Relaxed structures from a DFT study of these cases:
- an O vacancy near the interface of amorphous Al2O3 on amorphous InGa3Zn2O8
- an O vacancy with added N near the interface of amorphous Al2O3 on amorphous InGa3Zn2O8

They can include metastable forms and reference structures, such as a clean host or a free molecule. Learned potentials proposed many of the starting structures, and made any amorphous part.

A periodic cell (Al52Ga30In10NO157Zn20, charge +1), relaxed in r2SCAN:
270
Lattice="11 0 0 0 11 0 0 0 25.3497" pbc="T T T"
Ga 8.38 3.921 0.25
O 7.888 9.402 0.237
O 0.31 9.93 0.299
In 2.534 3.915 0.447
Zn 7.591 0.358 0.735
Zn 3.648 0.684 0.706
O 5.617 7.198 0.718
Ga 9.608 9.115 0.937
Ga 5.558 5.241 0.972
Ga 3.461 7.351 1.012
O 5.825 3.21 1.218
O 3.701 5.477 1.176
O 8.971 5.474 1.172
O 1.539 7.746 1.211
In 0.005 6.213 1.274
O 8.987 2.829 1.629
O 3.025 2.302 1.677
Zn 10.927 2.887 1.708
O 3.319 10.101 1.728
O 0.389 1.012 1.786
Zn 1.466 9.716 1.916
O 8.997 10.579 2.146
O 6.275 0.366 2.183
O 0.805 4.471 2.32
O 9.866 7.817 2.326
Ga 6.034 2.107 2.632
O 6.017 5.513 2.81
Zn 8.312 6.416 2.773
O 3.944 7.819 2.789
O 7.259 8.006 3.09
Ga 10.303 0.397 3.166
Zn 8.679 3.687 3.286
Ga 5.631 7.287 3.346
Ga 2.818 2.019 3.452
Ga 3.866 9.864 3.451
In 7.289 10.018 3.46
O 0.382 9.844 3.6
O 0.934 6.725 3.849
O 4.639 2.555 3.867
Zn 4.759 4.591 3.9
O 7.269 2.467 3.956
Ga 10.705 8.09 3.957
O 2.878 0.351 4.123
Ga 1.257 4.822 4.071
O 9.992 1.861 4.29
O 8.711 5.25 4.317
Zn 2.775 7.146 4.307
O 5.429 9.769 4.402
O 1.746 2.955 4.568
O 3.095 5.226 4.685
O 8.629 10.687 4.942
O 2.954 8.914 5.025
Zn 1.617 10.358 5.116
Ga 8.291 1.527 5.218
O 5.181 7.214 5.172
Ga 5.456 2.463 5.571
O 5.867 4.271 5.63
O 9.995 7.993 5.613
Zn 10.674 2.924 5.839
O 0.491 4.705 5.804
Ga 4.624 8.841 5.965
O 6.63 1.172 6.135
In 7.773 4.999 6.203
Zn 4.758 5.868 6.418
O 8.731 2.869 6.513
In 2.416 3.872 6.508
Zn 10.7 6.324 6.567
O 4.006 2.435 6.731
In 9.058 9.545 6.679
O 0.537 10.295 6.653
O 4.492 10.437 6.977
O 7.014 9.15 7.176
O 0.922 2.471 7.405
O 1.332 7.032 7.383
Ga 6.267 10.812 7.365
O 9.152 5.741 7.495
Zn 1.46 0.599 7.699
O 6.275 5.991 7.668
Ga 0.844 8.724 7.689
O 3.604 5.08 7.76
O 4.172 8.018 7.763
O 8.764 0.219 8.081
Ga 4.365 1.899 8.445
O 10.104 8.772 8.376
In 7.953 2.203 8.456
Ga 3.801 9.762 8.638
O 6.045 1.147 8.696
Zn 2.803 6.69 8.697
In 6.119 7.817 8.756
O 3.063 0.71 8.852
Ga 5.371 4.812 8.932
O 1.985 9.465 8.882
Ga 0.303 2.728 9.149
O 7.051 3.97 9.107
Zn 8.688 5.115 9.234
O 9.594 3.227 9.527
O 0.17 0.874 9.63
O 5.399 9.669 9.634
O 4.416 3.274 9.666
O 1.488 3.958 9.831
Ga 9.504 7.887 9.834
Ga 9.506 10.967 9.794
O 7.749 7.411 9.942
O 4.801 6.277 9.974
Zn 1.793 10.999 10.292
O 9.95 6.206 10.43
Zn 6.214 0.209 10.531
O 8.108 1.022 10.543
O 1.939 6.901 10.572
Ga 2.973 3.333 10.787
O 9.802 9.466 10.902
In 0.648 5.36 11.248
O 2.854 9.798 11.31
O 2.339 1.715 11.441
In 9.106 2.646 11.591
Zn 7.904 6.426 11.662
Ga 4.43 6.307 11.771
Ga 2.113 8.25 11.823
O 5.159 0.953 11.995
O 8.157 4.527 12.035
O 3.335 4.703 12.008
O 10.992 3.44 12.181
O 6.085 6.838 12.428
Zn 3.488 0.171 12.486
O 10.175 0.988 12.577
Ga 0.956 1.586 12.73
Ga 9.852 9.151 12.748
O 3.474 7.484 12.887
O 8.479 7.9 12.935
O 0.572 8.283 12.962
Ga 5.976 1.838 13.311
O 7.805 2.287 13.443
O 5.62 3.668 13.448
O 0.417 5.586 13.362
O 1.812 0.079 13.518
Al 7.311 4.175 13.491
Ga 6.718 8.278 13.483
Zn 3.697 3.988 13.743
O 6.564 10.083 13.733
O 1.709 2.78 13.967
Al 0.328 3.927 13.965
Ga 9.224 1.033 14.285
Al 0.634 7.042 14.271
O 9.682 10.117 14.313
O 7.492 5.518 14.659
Al 3.719 7.538 14.691
N 10.054 2.713 14.874
O 4.177 5.735 14.957
O 5.77 7.627 15.039
O 5.516 1.404 15.087
O 3.346 9.315 15.078
O 2.083 6.885 15.217
Al 1.983 10.524 15.157
O 10.27 7.332 15.312
Al 6.476 10.877 15.278
Al 5.864 5.803 15.548
O 3.379 3.492 15.659
O 0.976 4.37 15.733
Al 8.675 6.561 15.725
O 8.079 0.456 15.826
Al 9.925 9.076 15.775
Al 1.739 2.6 15.857
Al 2.591 5.256 15.884
O 10.915 2.06 16.015
O 8.243 8.335 16.024
O 2.427 0.976 16.076
O 0.625 9.74 16.064
Al 4.877 2.711 16.203
O 5.915 4.148 16.408
O 5.745 9.846 16.471
Al 9.823 3.491 16.585
O 9.072 5.116 16.705
Al 6.57 8.255 16.717
Al 4.085 9.374 16.707
O 6.888 6.391 17.034
O 8.167 2.835 17.084
O 4.227 7.678 17.078
Al 7.42 4.432 17.319
Al 8.071 1.151 17.485
O 2.704 5.378 17.63
O 4.466 1.952 17.697
O 2.948 10.186 17.66
O 1.707 2.649 17.827
Al 1.174 9.642 17.807
Al 2.819 1.02 17.96
Al 3.027 7.039 18.203
O 1.537 7.963 18.215
O 6.657 0.563 18.329
O 10.407 3.488 18.295
O 10.368 9.138 18.275
Al 1.404 4.391 18.442
O 6.942 8.533 18.438
O 9.514 0.814 18.462
O 1.048 0.277 18.614
Al 0.076 1.843 18.611
O 0.25 5.724 18.607
Al 7.392 6.848 18.906
O 7.669 4.83 19.029
O 9.139 6.864 19.029
Al 10.903 7.454 18.975
Al 9.608 5.071 19.061
Al 5.286 1.55 19.246
Al 6.506 10.049 19.411
Al 9.598 10.278 19.409
O 3.547 0.928 19.696
O 4.853 9.362 19.683
O 3.592 6.827 19.836
O 6.089 6.446 20.049
O 6.12 2.934 20.133
O 2.039 4.294 20.145
O 8.092 10.06 20.24
O 0.621 1.948 20.306
Al 1.122 0.191 20.528
Al 6.258 4.719 20.546
O 5.885 0.483 20.642
O 2.202 9.756 20.602
O 0.327 7.486 20.704
Al 5.051 7.842 20.668
Al 3.889 10.45 20.715
O 9.916 4.727 20.754
O 10.553 10.418 20.843
Al 3.087 5.545 20.907
Al 1.456 3.067 21.315
O 4.514 4.619 21.41
Al 6.712 1.84 21.505
Al 0.19 5.851 21.625
Al 1.85 8.182 21.575
O 6.408 8.57 21.618
O 3.725 8.269 21.903
Al 7.744 9.584 21.921
O 8.384 2.374 21.998
O 7.304 4.917 22.041
O 1.948 6.299 22.009
Al 8.974 4.235 22.198
O 1.164 0.436 22.316
O 2.834 2.472 22.289
O 0.575 4.037 22.45
O 4.054 10.955 22.5
Al 10.756 10.222 22.646
Al 4.27 3.421 22.697
O 9.9 6.06 22.826
O 9.231 9.083 22.752
O 7.241 0.12 22.871
O 5.757 2.485 22.861
Al 2.634 0.85 23.089
O 0.94 8.863 23.064
O 5.099 6.416 23.396
Al 8.57 1.385 23.491
Al 6.676 5.802 23.461
Al 4.319 7.941 23.507
Al 5.51 10.83 23.548
Al 9.349 7.503 23.59
O 10.074 0.513 23.907
O 9.356 3.782 23.97
Al 0.117 4.008 24.116
O 7.677 7.14 24.07
O 5.495 9.168 24.158
O 4.146 3.523 24.451
O 2.2 0.582 24.736
O 2.987 8.037 24.654
Al 5.796 2.624 24.789
O 6.718 4.604 24.834
Al 1.161 8.414 24.809
O 5.205 0.896 24.913
O 7.616 1.943 24.885
O 0.999 5.21 25.027
O 10.371 7.735 25.018
O 0.598 2.629 25.112
Al 6.678 8.224 25.098
Al 0.492 0.783 25.266

A periodic cell (Al52Ga30In10NO157Zn20, charge -1), relaxed in r2SCAN:
270
Lattice="11 0 0 0 11 0 0 0 25.3497" pbc="T T T"
Ga 8.362 3.891 0.227
O 7.856 9.359 0.241
O 0.287 9.898 0.285
In 2.514 3.885 0.412
Zn 7.533 0.315 0.691
Zn 3.61 0.665 0.662
O 5.628 7.179 0.777
Ga 9.581 9.086 0.93
Ga 5.54 5.221 0.963
Ga 3.412 7.317 1.014
O 5.77 3.181 1.2
O 3.678 5.451 1.157
O 8.933 5.452 1.171
In 10.966 6.176 1.243
O 1.499 7.713 1.21
O 8.979 2.813 1.614
O 2.983 2.277 1.665
Zn 10.922 2.86 1.685
O 3.284 10.102 1.727
O 0.358 0.978 1.762
Zn 1.434 9.703 1.904
O 8.975 10.551 2.128
O 6.254 0.341 2.172
O 0.765 4.458 2.326
O 9.853 7.789 2.332
Ga 6.024 2.087 2.612
O 5.991 5.481 2.81
Zn 8.295 6.395 2.777
O 3.908 7.805 2.78
O 7.249 7.977 3.138
Ga 10.276 0.37 3.155
Zn 8.683 3.671 3.273
Ga 5.605 7.267 3.31
Ga 2.804 1.996 3.444
Ga 3.834 9.849 3.45
In 7.268 10 3.452
O 0.367 9.822 3.601
O 7.271 2.444 3.925
O 4.63 2.522 3.86
Zn 4.751 4.559 3.91
O 0.936 6.706 3.885
Ga 10.701 8.062 3.962
O 2.848 0.333 4.129
Ga 1.247 4.797 4.077
O 9.998 1.843 4.283
O 8.705 5.227 4.314
Zn 2.783 7.12 4.329
O 5.402 9.749 4.391
O 1.74 2.933 4.568
O 3.086 5.194 4.678
O 8.642 10.664 4.903
O 2.932 8.902 5.035
O 5.126 7.199 5.147
Zn 1.59 10.341 5.136
Ga 8.29 1.505 5.198
Ga 5.454 2.429 5.566
O 5.874 4.237 5.627
O 10.019 7.978 5.638
O 0.499 4.678 5.821
Zn 10.68 2.887 5.869
Ga 4.602 8.828 5.973
O 6.622 1.115 6.076
In 7.784 4.966 6.214
Zn 4.773 5.849 6.412
O 8.724 2.853 6.484
In 2.418 3.838 6.53
Zn 10.723 6.3 6.597
O 4.019 2.41 6.739
In 9.096 9.55 6.669
O 0.524 10.271 6.68
O 4.51 10.423 6.987
O 7.06 9.141 7.192
O 0.941 2.442 7.43
Ga 6.289 10.794 7.365
O 9.165 5.716 7.487
O 1.307 7.031 7.479
O 6.29 5.991 7.645
O 3.613 5.074 7.742
Zn 1.464 0.557 7.782
O 4.192 8.019 7.784
Ga 0.822 8.724 7.765
O 8.851 0.245 7.989
Ga 4.415 1.898 8.458
In 8.024 2.193 8.465
O 10.083 8.868 8.495
O 6.102 1.152 8.668
Zn 2.849 6.672 8.726
Ga 3.836 9.762 8.671
In 6.168 7.801 8.78
O 3.127 0.713 8.9
Ga 5.425 4.808 8.937
O 2 9.522 8.876
O 7.104 3.975 9.078
Ga 0.363 2.735 9.209
Zn 8.74 5.139 9.266
O 9.637 3.216 9.501
O 0.243 0.85 9.64
O 5.47 9.678 9.619
O 4.475 3.281 9.661
Ga 9.599 10.87 9.696
O 1.606 3.958 9.806
O 4.831 6.281 9.951
O 7.788 7.281 9.963
Ga 9.509 7.898 9.966
Zn 1.882 0.036 10.376
O 8.206 0.948 10.441
O 10.073 6.211 10.365
Zn 6.3 0.217 10.545
O 2.066 6.883 10.639
Ga 3.054 3.327 10.826
O 9.835 9.478 10.984
In 0.717 5.361 11.243
O 2.945 9.756 11.296
O 2.401 1.741 11.513
In 9.127 2.543 11.592
Ga 4.45 6.35 11.759
Zn 7.889 6.299 11.776
O 5.184 1.027 11.923
Ga 2.162 8.251 11.912
O 0.025 3.448 11.989
O 3.512 4.663 12.042
O 8.274 4.452 12.134
O 6.099 6.882 12.387
Zn 3.636 0.099 12.508
O 10.277 1.028 12.739
Ga 1.05 1.532 12.815
O 8.512 7.896 12.911
Ga 9.865 9.188 12.866
O 3.515 7.464 12.952
O 0.611 8.262 13.006
O 7.844 1.898 13.236
Ga 6.033 1.885 13.265
O 0.429 5.55 13.375
O 1.953 0.033 13.49
Ga 6.755 8.26 13.489
O 5.992 3.702 13.623
O 6.517 10.05 13.679
Al 10.97 3.895 13.764
Al 7.836 4.027 13.806
Zn 4.105 4.165 13.775
O 1.254 2.745 14.154
Al 0.66 6.996 14.306
Ga 9.3 1.26 14.449
O 9.725 10.11 14.433
N 9.434 3.351 14.631
O 7.617 5.613 14.729
Al 3.769 7.501 14.791
O 5.481 1.38 15.012
O 4.271 5.729 15.013
O 5.829 7.624 15.047
O 3.399 9.302 15.061
Al 2.045 10.502 15.143
O 2.123 6.771 15.211
Al 6.499 10.894 15.202
O 10.34 7.302 15.392
O 3.361 3.451 15.486
Al 5.976 5.792 15.547
O 8.055 0.525 15.812
Al 8.758 6.544 15.828
Al 1.524 2.513 15.941
Al 2.604 5.138 15.899
Al 9.999 9.062 15.898
O 2.425 0.965 16.043
O 0.742 9.671 16.037
Al 4.862 2.705 16.13
O 0.959 4.304 16.14
O 8.304 8.309 16.08
O 10.796 1.857 16.41
O 5.938 4.128 16.409
O 5.804 9.855 16.429
Al 9.867 3.459 16.493
Al 6.625 8.26 16.697
Al 4.144 9.402 16.68
O 9.074 5.135 16.905
O 4.184 7.692 17.005
O 6.845 6.402 17.092
O 8.175 2.836 17.169
Al 7.409 4.397 17.377
Al 8.07 1.151 17.49
O 4.497 1.955 17.642
O 2.779 5.353 17.636
O 3.026 10.208 17.657
Al 1.254 9.639 17.764
Al 2.848 1.047 17.927
O 1.802 2.588 17.857
O 10.329 9.121 18.128
Al 1.301 4.364 18.237
Al 3.026 7.019 18.162
O 1.556 7.983 18.23
O 6.642 0.556 18.329
O 10.461 3.516 18.293
Al 0.048 1.778 18.361
O 6.91 8.55 18.432
O 9.446 0.748 18.508
O 1.043 0.209 18.578
O 0.256 5.783 18.561
Al 9.616 5.084 18.936
Al 7.363 6.854 18.903
Al 10.888 7.469 18.926
O 9.113 6.895 19.024
O 7.592 4.853 19.078
Al 5.296 1.561 19.204
Al 6.496 10.062 19.393
Al 9.557 10.209 19.366
O 3.584 0.947 19.663
O 4.86 9.37 19.727
O 3.577 6.846 19.814
O 6.086 2.954 20.114
O 1.953 4.298 20.057
O 6.078 6.492 20.092
O 0.562 1.895 20.193
O 8.063 9.979 20.251
Al 1.054 0.178 20.46
Al 6.26 4.746 20.511
O 5.903 0.503 20.646
O 2.202 9.775 20.607
O 9.866 4.771 20.678
O 0.296 7.526 20.665
Al 5.013 7.845 20.691
Al 3.871 10.49 20.685
Al 3.024 5.51 20.807
O 10.534 10.318 20.795
Al 1.369 3.047 21.182
O 4.471 4.634 21.384
Al 6.685 1.889 21.47
Al 0.143 5.86 21.516
Al 1.83 8.169 21.537
O 6.331 8.557 21.736
O 1.895 6.262 21.939
O 3.678 8.218 21.924
Al 7.704 9.549 21.931
O 8.359 2.356 21.997
O 7.29 4.897 22.036
O 2.764 2.47 22.22
Al 8.992 4.24 22.152
O 1.092 0.421 22.275
O 0.468 3.956 22.379
O 4.02 10.958 22.484
Al 4.21 3.407 22.639
Al 10.729 10.182 22.599
O 5.718 2.49 22.838
O 9.9 6.051 22.783
O 9.204 9.053 22.751
O 7.222 0.066 22.913
Al 2.57 0.851 23.028
O 0.918 8.836 23.052
Al 8.527 1.339 23.469
Al 6.658 5.768 23.453
O 5.085 6.395 23.492
Al 4.291 7.917 23.513
Al 5.476 10.795 23.529
Al 9.331 7.471 23.568
O 10.038 0.479 23.897
O 9.328 3.804 23.96
Al 0.095 3.975 24.062
O 7.665 7.1 24.072
O 5.433 9.152 24.21
O 4.094 3.486 24.408
O 2.163 0.569 24.69
O 2.954 8.006 24.662
Al 5.761 2.612 24.754
O 6.689 4.571 24.831
Al 1.131 8.387 24.792
O 5.188 0.875 24.897
O 7.592 1.929 24.872
O 0.976 5.171 24.999
O 10.343 7.702 25.011
O 0.563 2.605 25.088
Al 6.644 8.182 25.087
Al 0.452 0.755 25.228

A periodic cell (Al52Ga30In10NO157Zn20, charge -1), relaxed in r2SCAN:
270
Lattice="11 0 0 0 11 0 0 0 25.3497" pbc="T T T"
Ga 8.346 3.887 0.212
O 7.844 9.368 0.221
O 0.262 9.902 0.261
In 2.493 3.902 0.405
Zn 7.53 0.321 0.687
Zn 3.586 0.688 0.663
O 5.633 7.191 0.788
Ga 5.527 5.234 0.947
Ga 9.564 9.085 0.912
Ga 3.379 7.331 1.006
O 3.665 5.468 1.142
O 5.756 3.186 1.193
O 8.913 5.45 1.16
In 10.942 6.181 1.234
O 1.471 7.722 1.194
O 8.963 2.813 1.602
O 0.341 0.982 1.736
O 2.964 2.301 1.663
Zn 10.911 2.867 1.677
O 3.27 10.116 1.713
Zn 1.419 9.723 1.877
O 8.961 10.549 2.123
O 6.254 0.346 2.167
O 0.75 4.467 2.324
O 9.839 7.79 2.317
Ga 6.019 2.091 2.603
O 5.984 5.49 2.794
Zn 8.279 6.399 2.775
O 3.887 7.825 2.764
Ga 10.268 0.377 3.135
O 7.239 7.989 3.14
Zn 8.675 3.677 3.261
Ga 5.589 7.28 3.269
Ga 2.8 2.019 3.443
Ga 3.82 9.866 3.437
In 7.265 10.01 3.462
O 0.36 9.833 3.578
O 7.26 2.446 3.926
O 4.63 2.533 3.855
Zn 4.75 4.567 3.895
O 0.943 6.722 3.876
Ga 10.698 8.073 3.94
O 2.834 0.351 4.111
Ga 1.246 4.816 4.072
O 10.001 1.855 4.256
O 8.705 5.229 4.305
Zn 2.789 7.139 4.346
O 5.389 9.791 4.385
O 1.732 2.946 4.57
O 3.088 5.201 4.667
O 8.644 10.682 4.912
O 2.921 8.934 5.029
O 5.09 7.234 5.114
Zn 1.571 10.368 5.116
Ga 8.303 1.523 5.189
Ga 5.48 2.45 5.552
O 5.895 4.259 5.606
O 10.01 7.999 5.608
Zn 10.709 2.894 5.848
O 0.513 4.698 5.822
Ga 4.594 8.87 5.959
O 6.649 1.152 6.11
In 7.803 4.981 6.224
Zn 4.8 5.864 6.368
O 8.764 2.855 6.474
In 2.43 3.86 6.528
Zn 10.743 6.341 6.571
O 4.042 2.441 6.727
In 9.123 9.579 6.679
O 0.518 10.303 6.667
O 4.518 10.467 6.982
O 7.081 9.176 7.184
O 0.954 2.449 7.433
O 1.367 7.065 7.4
Ga 6.295 10.815 7.383
O 9.201 5.733 7.476
O 6.303 6.05 7.601
O 3.651 5.099 7.721
Ga 0.861 8.744 7.734
Zn 1.476 0.565 7.794
O 4.202 8.073 7.774
O 8.869 0.249 8.081
Ga 4.448 1.937 8.443
O 10.121 8.802 8.418
In 8.041 2.211 8.452
O 6.126 1.174 8.693
Zn 2.902 6.723 8.66
Ga 3.846 9.814 8.673
In 6.177 7.838 8.757
O 3.154 0.766 8.909
Ga 5.446 4.851 8.899
O 2.001 9.597 8.853
O 7.125 4.012 8.954
Ga 0.37 2.76 9.206
Zn 8.784 5.131 9.246
O 9.641 3.227 9.493
O 4.523 3.315 9.648
O 5.494 9.721 9.595
O 0.259 0.895 9.702
O 1.65 3.967 9.77
Ga 9.592 10.966 9.796
O 4.887 6.312 9.941
O 7.795 7.305 9.927
Ga 9.514 7.905 9.885
O 10.095 6.238 10.333
Zn 1.927 0.118 10.399
O 2.139 6.982 10.539
Zn 6.294 0.242 10.565
O 8.201 1.02 10.553
Ga 3.107 3.371 10.812
O 9.806 9.482 10.94
In 0.807 5.439 11.111
O 3.024 9.844 11.282
O 2.453 1.804 11.538
In 9.129 2.619 11.658
Zn 7.828 6.319 11.694
Ga 4.472 6.387 11.754
Ga 2.235 8.319 11.842
O 10.97 3.591 11.938
O 8.105 4.449 12.047
O 3.558 4.705 12.011
O 5.32 1.008 12.054
O 6.098 6.959 12.377
Zn 3.687 0.16 12.561
O 10.31 1.113 12.784
Ga 1.082 1.609 12.828
Ga 9.877 9.096 12.79
O 3.5 7.492 12.947
O 8.543 7.814 12.905
O 0.67 8.354 12.922
O 0.812 5.661 13.203
Ga 6.201 1.859 13.395
O 1.965 0.095 13.494
O 8.048 2.124 13.598
O 5.97 3.656 13.628
Ga 6.808 8.213 13.589
Al 0.041 4.15 13.663
Zn 4.109 4.152 13.755
Al 7.798 4.156 13.793
O 6.619 10.025 13.762
O 1.265 2.921 14.063
Al 0.797 7.074 14.196
O 9.72 10.034 14.356
Ga 9.445 0.959 14.55
N 9.521 4.378 14.62
O 7.359 5.661 14.73
Al 3.772 7.536 14.809
O 4.211 5.724 14.993
O 5.535 1.35 15.1
O 5.741 7.655 15.085
O 3.392 9.348 15.055
Al 2 10.489 15.139
O 10.396 7.266 15.197
O 2.127 6.839 15.265
Al 6.511 10.836 15.296
Al 8.986 6.144 15.418
O 3.326 3.434 15.475
Al 5.851 5.833 15.667
O 10.52 1.953 15.84
Al 1.459 2.563 15.833
Al 9.936 8.927 15.811
O 8.099 0.376 15.895
Al 2.605 5.164 15.885
O 2.27 0.986 16.016
O 8.309 8.148 15.963
O 0.657 9.654 16.013
Al 4.822 2.7 16.142
O 0.961 4.325 16.168
Al 9.782 3.597 16.359
O 5.824 4.139 16.478
O 5.793 9.81 16.508
Al 6.699 8.211 16.699
Al 4.115 9.39 16.703
O 8.101 2.886 16.963
O 8.97 5.223 16.994
O 4.073 7.686 16.985
O 6.631 6.397 17.227
Al 7.329 4.452 17.38
Al 8.049 1.222 17.462
O 4.375 1.938 17.632
O 2.748 5.345 17.635
O 2.93 10.215 17.6
O 1.613 2.537 17.806
Al 1.153 9.626 17.754
Al 2.736 1.034 17.897
O 10.363 3.475 18.182
Al 1.245 4.381 18.166
Al 2.95 7.021 18.152
O 1.477 7.976 18.235
O 10.274 9.117 18.164
O 6.615 0.638 18.321
O 6.981 8.585 18.431
O 9.436 0.825 18.488
O 0.965 0.211 18.59
Al -0.001 1.83 18.552
O 0.185 5.762 18.556
Al 9.534 5.081 18.93
Al 7.324 6.867 18.919
Al 10.814 7.458 18.955
O 7.552 4.793 19.107
O 9.06 6.879 19.148
Al 5.205 1.576 19.188
Al 6.473 10.089 19.346
Al 9.53 10.253 19.353
O 3.479 0.945 19.652
O 4.832 9.368 19.66
O 3.538 6.855 19.793
O 1.936 4.279 20.015
O 6.008 2.939 20.119
O 6.047 6.49 20.108
O 8.028 10.091 20.243
O 0.537 1.897 20.269
Al 1.062 0.152 20.475
Al 6.221 4.736 20.503
O 5.792 0.49 20.617
O 2.198 9.754 20.598
O 9.862 4.7 20.662
O 0.273 7.506 20.676
Al 4.983 7.854 20.659
Al 3.874 10.497 20.667
Al 3 5.505 20.773
O 10.511 10.335 20.787
Al 1.386 3.07 21.197
O 4.437 4.64 21.381
Al 6.626 1.856 21.459
Al 0.125 5.831 21.51
Al 1.815 8.15 21.523
O 6.304 8.591 21.688
O 1.884 6.249 21.92
O 3.668 8.208 21.91
Al 7.677 9.575 21.9
O 8.309 2.352 21.963
O 7.251 4.891 22.028
Al 8.939 4.224 22.124
O 2.758 2.461 22.221
O 1.088 0.392 22.283
O 0.501 3.99 22.384
O 3.999 10.944 22.484
Al 4.19 3.418 22.641
Al 10.704 10.176 22.589
O 9.17 9.06 22.726
O 5.688 2.486 22.836
O 9.861 6.036 22.757
O 7.179 0.093 22.876
Al 2.56 0.842 23.029
O 0.889 8.821 23.036
Al 8.502 1.359 23.448
Al 6.638 5.77 23.444
O 5.066 6.395 23.51
Al 9.31 7.472 23.537
Al 4.273 7.917 23.502
Al 5.45 10.794 23.529
O 10.01 0.489 23.874
O 9.306 3.779 23.928
Al 0.071 3.986 24.051
O 7.646 7.106 24.051
O 5.423 9.149 24.195
O 4.076 3.497 24.408
O 2.144 0.582 24.691
Al 5.739 2.612 24.749
O 2.935 8.017 24.651
O 6.676 4.574 24.822
Al 1.105 8.386 24.774
O 5.165 0.877 24.895
O 7.57 1.931 24.86
O 0.948 5.181 24.994
O 10.317 7.701 24.988
O 0.54 2.616 25.075
Al 6.635 8.186 25.075
Al 0.427 0.765 25.207
